Relaxed structures from a DFT study of a free-standing 0.47 nm diameter [110] nanowire of Al3Sc (Pm-3m); 6 atoms per repeat

They can include metastable forms, forms that only their symmetry keeps from distorting, and reference structures, such as a clean host or a free molecule. Many lattices were held, and may come from another functional.

A wire (4 Al and 2 Sc atoms), relaxed in PBEsol:
6
Lattice="5.7793 0 0 0 14.2 0 0 -7.1 12.2976" pbc="T F F"
Sc 0 2.409 5.283
Sc 2.89 4.691 5.283
Al 2.89 1.909 5.809
Al 0 5.19 5.809
Al 1.445 3.55 7.354
Al 4.335 3.55 7.354

A wire (4 Al and 2 Sc atoms), relaxed in r2SCAN:
6
Lattice="5.7793 0 0 0 14.2 0 0 -7.1 12.2976" pbc="T F F"
Sc 0 2.291 5.311
Sc 2.89 4.81 5.309
Al 2.89 1.911 5.831
Al 0 5.188 5.831
Al 1.444 3.55 7.305
Al 4.335 3.55 7.305

A bulk crystal (Sc), relaxed in r2SCAN with the lattice free:
{"group": "P6_3/mmc", "cell": {"a": 3.331, "c": 5.196}, "sites": [["Sc", "2d", "1/3", "2/3", 0.75]]}

A bulk crystal (Sc), relaxed in PBEsol with the lattice free:
{"group": "P6_3/mmc", "cell": {"a": 3.277, "c": 5.083}, "sites": [["Sc", "2d", "1/3", "2/3", 0.75]]}

A bulk crystal (Sc), relaxed in RPBE with the lattice free:
{"group": "P6_3/mmc", "cell": {"a": 3.359, "c": 5.243}, "sites": [["Sc", "2d", "1/3", "2/3", 0.75]]}
